Relaxed structures: amorphous As23In7Se70

A learned potential made each cell by melting and quenching, and DFT then relaxed it at 0 K.

A cell of the glass, with its volume free (As23In7Se70), relaxed in r2SCAN+rVV10:
100
Lattice="14.2735 0 0 0 14.2735 0 0 0 14.2735" pbc="T T T"
Se 5.092 10.59 0.016
As 5.91 5.06 0.053
Se 5.86 7.532 0.098
Se 10.956 0.682 0.205
Se 13.715 3.597 0.623
As 10.594 8.527 0.642
Se 1.2 11.021 0.574
Se 12.782 13.585 0.561
As 2.62 7.711 0.813
Se 2.785 5.283 0.937
Se 5.268 14.227 0.924
Se 7.901 2.154 1.326
Se 0.263 7.642 1.381
Se 10.714 3.587 1.857
Se 8.832 7.342 1.873
Se 1.207 1.158 2.514
Se 11.895 5.562 2.469
As 5.931 7.829 2.547
As 6.594 0.691 2.819
As 0.118 3.284 2.86
Se 6.321 10.192 2.948
As 1.234 10.524 2.941
As 8.556 3.802 2.954
Se 3.561 8.329 2.965
Se 8.781 10.443 3.01
Se 4.83 2.302 3.057
Se 2.22 4.639 3.097
Se 9.332 12.745 3.11
Se 2.704 12.372 3.227
Se 13.396 11.418 3.689
As 10.197 6.67 3.757
Se 11.579 8.641 3.874
In 0.125 13.751 4.269
Se 11.875 0.582 4.722
Se 0.583 7.495 4.742
As 3.568 1.06 4.796
Se 8.704 2.321 4.811
As 10.609 12.773 5.208
Se 7.219 6.5 5.512
Se 5.268 13.828 5.63
As 12.742 7.879 5.842
Se 11.978 4.54 5.942
In 3.113 12.314 5.875
As 5.517 3.653 5.997
Se 5.185 9.336 6.401
Se 3.363 2.802 6.498
Se 5.11 5.951 6.459
Se 1.475 6.165 6.482
Se 2.897 9.853 6.592
Se 1.171 13.911 6.647
In 9.425 3.971 6.755
Se 13.117 10.097 6.783
Se 9.045 13.777 6.78
In 12.358 1.008 7.326
Se 8.643 6.397 7.39
Se 7.047 2.692 7.731
Se 9.649 10.385 7.752
Se 0.024 2.752 7.863
Se 0.063 6.769 8.223
As 12.498 4.348 8.261
Se 12.382 12.893 8.377
Se 11.657 9.431 8.515
Se 5.877 8.948 8.622
As 6.719 11.194 8.593
Se 10.705 2.577 8.7
As 10 12.646 8.692
Se 4.703 12.471 8.962
Se 2.926 4.617 9.317
Se 1.599 11.294 9.803
Se 2.818 0.799 9.972
Se 6.842 3.018 10.093
As 1.592 6.326 10.209
Se 9.76 5.888 10.409
In 1.137 2.883 10.512
Se 7.305 0.752 10.637
Se 6.009 6.021 10.596
As 13.949 10.328 10.766
Se 7.4 11.447 10.937
In 0.826 13.468 11.116
Se 9.598 0.773 11.236
As 11.466 7.366 11.301
As 5.21 12.424 11.342
Se 14.238 5.121 11.391
Se 13.511 1.285 11.518
Se 10.563 9.603 11.589
As 7.993 6.539 11.934
Se 4.002 10.478 12.12
As 3.756 1.012 12.23
Se 4.601 4.999 12.256
Se 0.477 8.607 12.253
Se 13.105 11.949 12.273
Se 2.508 2.86 13.07
Se 9.561 13.613 13.102
Se 8.058 4.606 13.332
Se 9.046 9.525 13.375
Se 2.328 13.642 13.358
Se 11.462 6.675 13.592
In 0.365 1.22 14.022
Se 6.505 12.455 14.165
As 13.737 9.469 14.27

A cell of the glass, with its volume free (As23In7Se70), relaxed in r2SCAN+rVV10:
100
Lattice="14.3945 0 0 0 14.3945 0 0 0 14.3945" pbc="T T T"
In 5.081 14.149 0.182
As 2.211 8.858 0.313
Se 7.041 12.478 0.458
Se 10.625 11.104 0.573
Se 13.539 13.46 0.597
Se 6.016 4.992 0.773
Se 10.345 0.67 1.177
Se 0.245 3.35 1.292
Se 9.592 4.46 1.448
Se 2.183 2.011 1.496
As 9.283 9.423 1.647
Se 2.271 10.872 1.704
Se 5.534 8.593 1.793
Se 7.283 1.805 1.977
As 7.819 5.926 2.135
Se 11.118 7.905 2.185
As 5.52 3.351 2.51
Se 11.363 11.593 2.728
Se 4.22 14.221 2.674
Se 1.44 7.353 2.903
As 5 10.669 2.877
As 12.585 9.501 3.174
As 6.565 14.274 3.307
In 10.963 1.677 3.503
Se 10.71 4.283 3.5
As 1.58 9.698 3.776
In 5.132 7.147 3.924
Se 6.785 4.766 4.069
Se 2.861 5.963 4.145
Se 7.046 11.234 4.211
Se 0.98 12.917 4.173
Se 13.366 1.548 4.509
Se 9.511 14.209 4.645
Se 3.782 9.8 4.828
Se 8.179 9.265 5.005
As 13.254 13.667 5.127
Se 6.125 0.746 5.549
Se 11.82 9.677 5.512
Se 2.585 1.18 5.82
Se 14.083 5.07 5.765
Se 6.775 7.673 5.933
Se 11.645 7.426 6.011
As 8.427 1.293 6.158
As 2.054 13.327 6.308
Se 1.067 8.319 6.583
Se 1.613 4.354 6.878
Se 5.675 3.552 7.014
As 13.659 6.876 7.309
As 8.854 10.557 7.284
Se 14.242 13.743 7.362
Se 6.606 11.489 7.609
As 0.648 10.377 7.788
In 4.09 1.696 7.911
Se 10.983 0.98 8.062
Se 8.856 14.38 8.184
Se 3.906 6.425 8.54
Se 11.762 11.572 8.486
As 0.756 2.809 8.576
Se 12.026 4.338 8.734
Se 5.816 5.051 8.831
Se 8.917 8.798 8.807
Se 8.776 3.811 8.856
As 6.421 8.549 9.079
Se 13.178 9.715 9.208
Se 2.509 10.44 9.362
Se 4.496 13.996 9.358
As 10.675 2.659 9.804
Se 2.802 3.103 9.817
Se 6.135 10.799 9.797
Se 13.981 4.337 10.005
Se 10.718 12.077 10.462
Se 9.147 5.383 10.567
Se 0.7 7.632 10.603
As 3.77 7.347 10.823
Se 0.172 13.046 11.041
In 3.2 0.671 11.315
As 6.681 1.659 11.324
Se 6.184 7.597 11.282
As 1.227 9.913 11.334
Se 7.099 13.678 11.366
Se 0.491 0.906 11.705
Se 11.308 8.767 11.962
Se 11.453 0.195 12.174
Se 7.709 4.627 12.311
As 12.519 12.488 12.276
Se 3.872 5.448 12.383
Se 3.248 9.723 12.636
Se 8.459 2.432 12.749
In 13.503 7.42 12.674
Se 4.878 1.97 13.023
Se 10.006 7.14 13.014
Se 3.145 13.013 13.193
Se 8.525 13.389 13.224
As 0.49 4.012 13.402
Se 12.753 5.097 13.519
Se 2.131 5.77 13.904
Se 8.297 8.294 14.112
In 1.349 0.16 14.258
Se 14.279 9.279 14.324
As 12.304 1.049 14.358

A cell of the glass, with its volume free (As23In7Se70), relaxed in r2SCAN+rVV10:
100
Lattice="14.2989 0 0 0 14.2989 0 0 0 14.2989" pbc="T T T"
Se 9.755 8.786 0.072
Se 12.579 2.37 0.231
Se 0.961 8.372 0.422
Se 11.644 12.625 0.565
Se 4.652 4.821 0.671
Se 2.785 9.772 0.826
Se 13.202 10.874 0.758
Se 6.404 1.412 0.904
Se 2.832 3.402 1.104
Se 3.089 13.556 1.069
Se 13.58 5.465 1.171
As 0.687 13.751 1.295
As 1.432 6.369 1.715
Se 8.153 12.534 1.754
As 8.155 3.727 1.925
In 4.118 1.423 2.219
Se 9.43 5.811 2.199
Se 0.304 11.641 2.519
Se 9.73 2.034 2.555
In 10.478 12.016 2.862
Se 0.735 1.096 3.026
Se 10.526 9.328 3.048
Se 5.167 11.249 3.115
As 11.629 3.388 3.332
Se 5.716 4.741 3.65
As 8.209 9.452 3.698
As 6.934 12.779 3.772
Se 0.681 6.916 4.01
As 4.775 7.934 4.06
Se 10.426 5.285 4.228
Se 3.723 5.784 4.369
As 6.67 1.811 4.711
Se 2.391 12.744 4.728
Se 4.393 1.169 4.781
In 13.27 0.47 4.855
Se 14.203 4.863 4.911
Se 2.898 9.15 4.935
Se 11.427 12.977 5.051
Se 8.268 11.346 5.212
Se 1.687 3.344 5.265
As 4.16 11.189 5.301
Se 8.188 7.712 5.391
Se 11.864 2.55 5.541
Se 13.596 9.442 5.602
Se 6.758 4.017 5.697
Se 6.018 8.211 6.132
As 11.893 7.995 6.506
Se 7.702 0.57 6.57
As 0.96 12.348 6.642
Se 0.314 0.26 7.133
As 12.676 11.129 7.071
Se 10.581 9.831 7.274
Se 6.07 13.324 7.25
Se 2.213 3.22 7.552
As 4.176 4.587 7.86
Se 8.999 3.426 8.019
As 9.92 5.625 8.023
Se 4.412 0.459 8.071
Se 12.204 5.061 8.297
Se 2.488 11.843 8.418
Se 12.901 7.335 8.659
As 1.531 9.599 8.738
Se 9.124 13.014 8.735
As 11.62 1.421 8.813
Se 2.976 6.535 8.781
Se 11.427 13.297 9.139
Se 7.589 9.381 9.26
Se 13.569 10.211 9.258
As 6.093 1.726 9.375
Se 5.354 10.055 9.386
As 7.173 6.949 9.589
Se 9.744 2.312 10.047
Se 4.694 3.619 10.007
Se 1.241 5.661 10.175
Se 9.401 6.419 10.284
As 0.789 0.052 10.516
Se 13.408 1.919 10.468
Se 2.029 9.445 11.088
In 9.172 12.863 11.328
Se 6.223 0.634 11.417
Se 10.765 10.704 11.393
In 3.786 7.506 11.458
Se 12.806 4.994 11.83
Se 6.336 6.95 11.794
Se 3.122 12.471 11.849
As 8.859 9.466 11.919
In 5.055 10.758 11.916
Se 2.032 1.534 12.048
Se 13.894 12.898 11.974
Se 2.491 5.325 12.148
Se 12.635 7.232 12.309
Se 9.777 0.688 12.596
In 12.345 0.53 12.717
As 3.842 0.186 12.836
Se 7.513 11.317 12.783
As 5.911 3.176 13.626
Se 10.642 6.85 13.631
As 14.178 3.926 13.745
Se 8.101 4.172 13.838
Se 4.608 8.91 13.833

A cell of the glass, with its volume free (As23In7Se70), relaxed in r2SCAN+rVV10:
100
Lattice="14.3014 0 0 0 14.3014 0 0 0 14.3014" pbc="T T T"
As 8.817 5.191 0.124
Se 3.695 8.462 0.449
Se 0.632 2.552 0.538
As 5.271 10.255 0.554
Se 8.751 2.916 0.798
Se 3.002 4.863 0.824
Se 12.746 1.824 0.923
As 13.995 12.632 0.885
Se 0.05 6.726 0.988
Se 3.721 12.086 1.001
As 10.687 12.04 1.404
Se 9.599 14.269 1.64
Se 0.142 10.463 1.727
Se 7.292 14.049 1.735
Se 11.248 9.046 1.837
Se 4.424 1.379 1.953
As 8.964 8.377 2.054
Se 12.409 13.153 2.675
Se 5.81 6.015 2.822
In 4.364 3.849 2.899
Se 5.87 9.73 2.863
Se 8.084 10.473 2.907
As 13.282 6.351 3.048
Se 12.424 2.804 3.157
Se 1.13 0.117 3.373
Se 14.279 4.097 3.487
Se 9.417 5.303 3.793
As 3.428 0.729 4.026
Se 8.898 3.049 4.051
Se 0.7 7.585 4.262
As 7.36 6.476 4.566
Se 2.919 11.491 4.577
Se 3.001 2.936 4.936
Se 13.527 10.991 5.176
Se 10.404 14.189 5.33
Se 6.521 1.109 5.571
Se 0.533 14.206 5.625
Se 13.697 8.731 5.855
Se 6.379 4.87 6.001
Se 4.189 8.396 6.197
Se 4.419 10.718 6.222
As 1.207 11.923 6.201
Se 7.732 12.332 6.227
Se 11.516 1.705 6.309
As 9.589 3.198 6.34
Se 10.44 9.626 6.315
As 0.753 5.111 6.468
Se 12.726 5.842 6.701
As 8.138 9.99 6.756
As 4.573 0.713 6.999
Se 7.986 1.614 7.412
As 9.369 13.658 7.404
As 2.337 8.558 7.78
Se 4.192 2.95 7.885
Se 0.343 3.256 8.011
Se 9.282 6.59 8.062
In 11.776 10.895 8.138
As 7.373 5.085 8.229
Se 1.93 6.231 8.289
Se 12.706 13.423 8.263
As 12.459 4.196 8.445
Se 2.13 13.26 8.826
Se 5.72 13.881 8.778
Se 6.05 6.919 9.041
Se 13.816 9.633 9.184
Se 7.927 10.152 9.15
Se 9.979 2.204 9.722
As 8.146 7.792 9.859
Se 3.476 8.869 9.876
Se 5.2 3.002 10.03
Se 10.155 11.761 10.082
Se 12.663 5.583 10.407
In 2.867 11.318 10.385
Se 12.018 13.281 10.474
Se 2.483 0.5 10.554
As 4.925 0.724 10.71
Se 8.919 0.749 11.239
As 13.361 10.304 11.422
Se 1.81 3.625 11.548
In 10.904 4.034 11.581
Se 2.313 5.936 11.659
Se 5.089 11.699 11.781
Se 4.595 5.967 11.941
Se 10.794 8.605 11.851
Se 8.36 4.859 12.006
Se 12.697 2.115 12.171
Se 1.036 11.758 12.257
Se 0.059 8.291 12.361
In 7.611 2.331 12.806
As 14.143 3.889 12.911
Se 9.179 9.99 12.868
Se 5.07 2.517 13.294
As 4.512 13.36 13.407
Se 12.03 12.251 13.722
Se 6.957 13.411 13.765
As 5.091 4.816 14.037
In 12.18 7.707 14.001
In 1.611 9.799 14
Se 8.007 8.371 14.107
Se 11.234 5.204 14.204

A cell of the glass, with its volume free (As23In7Se70), relaxed in r2SCAN+rVV10:
100
Lattice="14.3684 0 0 0 14.3684 0 0 0 14.3684" pbc="T T T"
As 0.382 11.754 0.18
Se 3.569 12.876 0.223
Se 9.632 5.607 0.297
Se 2.388 8.53 0.299
Se 12.788 10.396 0.26
As 5.006 0.404 0.442
In 8.684 1.376 0.358
As 7.92 12.169 0.39
Se 10.203 13.227 0.544
Se 9.431 9.28 0.556
Se 6.193 6.977 0.768
Se 1.43 1.791 1.296
As 13.671 0.695 1.639
Se 1.83 10.318 1.678
In 7.006 4.433 1.762
Se 5.721 10.468 1.944
Se 4.648 3.297 2.308
Se 14.218 12.783 2.274
Se 11.125 7.945 2.423
Se 1.445 5.464 2.549
Se 10.65 11.999 2.537
As 4.088 12.202 2.492
Se 11.681 4.194 2.632
Se 5.609 14.148 2.671
Se 8.317 2.149 2.813
As 3.902 5.437 2.965
In 6.177 7.695 3.354
As 10.681 2.342 3.653
As 7.24 11.38 3.678
In 10.225 5.929 4.026
Se 7.578 5.542 4.126
Se 3.869 8.551 4.261
Se 9.744 13.194 4.313
Se 7.979 9.231 4.533
As 11.104 9.244 4.482
Se 0.632 6.159 4.599
Se 1.913 13.395 4.601
Se 13.454 9.987 4.684
Se 0.43 0.858 4.884
Se 2 2.695 5.223
Se 4.082 4.989 5.318
Se 11.607 14.233 5.388
As 14.35 3.991 5.526
Se 5.777 11.986 5.453
Se 10.327 3.505 5.723
Se 10.992 7.403 6.034
Se 6.223 1.489 6.113
As 3.398 7.177 6.132
Se 3.049 13.344 6.665
In 6.676 9.979 6.885
Se 13.316 10.107 7.021
In 8.3 2.591 7.199
Se 11.755 13.002 7.382
Se 2.309 9.849 7.535
Se 5.397 7.722 7.615
Se 0.397 8.411 7.706
As 0.875 13.224 7.69
Se 0.109 4.753 7.824
As 9.394 13.481 7.81
Se 9.043 10.061 8.002
Se 7.468 4.864 8.196
Se 5.376 1.289 8.3
As 12.677 3.222 8.474
Se 1.144 0.988 8.807
Se 4.137 4.341 8.881
Se 5.089 11.942 8.987
Se 9.44 1.132 9.094
Se 10.901 4.756 9.065
Se 6.596 13.807 9.137
As 3.871 9.012 9.192
As 12.123 6.846 9.367
Se 9.158 11.803 9.551
Se 1.072 12.106 9.871
As 6.225 4.17 10.091
Se 2.495 7.338 10.071
Se 2.478 3.56 10.469
Se 13.322 2.622 10.722
Se 13.856 6.218 10.936
Se 10.47 7.801 10.879
As 1.272 14.263 10.939
Se 11.885 9.643 11.13
Se 6.567 6.363 11.169
Se 3.708 0.013 11.437
As 4.695 12.196 11.382
Se 2.822 10.687 11.671
As 12.499 4.508 11.984
In 4.204 6.904 11.997
Se 3.577 3.523 12.527
As 9.038 4.205 12.72
Se 13.342 8.941 12.857
Se 10.467 2.329 13.146
Se 8.231 10.583 13.065
Se 4.156 9.382 13.321
As 0.668 2.035 13.376
Se 7.034 14.017 13.429
Se 13.327 0.251 13.652
Se 6.977 3.318 13.662
Se 2.909 5.464 13.702
Se 13.84 4.05 13.938
As 8.261 7.447 13.883

A cell of the glass, with its volume free (As23In7Se70), relaxed in r2SCAN+rVV10:
100
Lattice="14.2632 0 0 0 14.2632 0 0 0 14.2632" pbc="T T T"
As 1.838 11.55 0.005
Se 11.259 14.164 0.128
Se 5.447 14.128 0.248
Se 0.635 5.589 0.314
Se 10.942 5.597 1.101
As 3.663 6.478 1.148
Se 10.974 7.977 1.241
Se 5.829 3.463 1.268
As 8.517 4.741 1.311
As 0.072 8.687 1.352
Se 8.084 13.554 1.475
In 3.181 0.024 1.841
Se 13.521 10.91 1.81
Se 9.511 2.647 1.936
Se 5.871 7.074 1.883
Se 7.272 11.409 1.856
Se 3.263 11.613 1.939
Se 13.107 2.575 2.205
Se 10.421 13.557 2.23
Se 0.511 14.006 2.506
In 0.8 4.285 2.675
Se 3.434 4.637 2.722
As 6.232 1.9 3.016
In 11.54 4.499 3.54
As 0.685 11.824 3.549
Se 2.849 8.706 3.711
Se 5.905 11.79 3.803
Se 4.081 1.442 3.897
As 9.197 7.707 3.926
Se 13.681 6.106 4.028
In 5.641 5.785 4.187
As 13.487 1.363 4.366
Se 6.99 3.571 4.577
In 5.097 9.248 4.947
Se 10.58 9.463 4.904
Se 1.211 2.626 4.997
Se 9.871 5.798 5.126
Se 13.081 11.887 5.194
Se 7.752 12.312 5.208
Se 7.261 7.774 5.37
As 2.201 7.269 5.513
Se 11.81 2.889 5.73
Se 2.256 12.949 5.88
Se 8.883 1.038 6.031
In 13.872 4.48 6.117
Se 4.361 6.649 6.347
As 6.731 14.197 6.311
Se 4.711 10.644 7.109
As 0.25 12.185 7.08
Se 10.407 8.951 7.174
Se 1.688 8.869 7.278
Se 13.717 0.202 7.432
As 13.768 7.849 7.363
Se 5.167 2.747 7.543
As 7.189 4.144 7.575
As 3.161 14.014 7.813
Se 8.93 2.446 7.89
As 9.084 10.852 7.956
Se 10.825 12.488 8.094
Se 14.26 5.665 8.346
Se 6.874 13.214 8.52
Se 1.284 1.093 8.634
Se 5.86 9.266 8.637
Se 10.714 5.582 9.012
Se 12.924 9.106 9.218
Se 2.907 12.079 9.269
Se 4.209 2.909 9.697
Se 12.439 2.447 9.811
Se 8.658 6.457 9.763
Se 7.169 4.642 9.927
Se 3.612 6.43 9.896
As 7.037 0.829 9.985
As 4.101 8.832 10.237
Se 8.842 9.968 10.22
In 10.335 13.389 10.461
Se 4.654 0.861 10.815
As 11.099 4.16 10.927
Se 0.291 9.386 10.962
As 1.864 13.047 11.165
Se 12.207 0.724 11.409
Se 1.592 3.939 11.358
Se 10.787 10.746 11.395
Se 14.106 11.647 11.417
Se 8.006 13.65 11.666
Se 12.692 5.646 11.925
Se 5.67 8.088 11.889
As 2.514 6.041 12.009
Se 3.443 11.766 12.452
Se 8.403 2.184 12.837
As 14.051 3.997 13.029
Se 8.428 4.543 13.156
Se 6.161 9.971 13.226
Se 4.392 5.291 13.413
Se 9.679 11.166 13.483
As 4.823 1.989 13.681
Se 12.612 8.55 13.926
Se 8.343 9.286 13.861
As 10.57 2.204 13.968
Se 1.846 9.169 14.006
Se 2.517 1.798 14.262
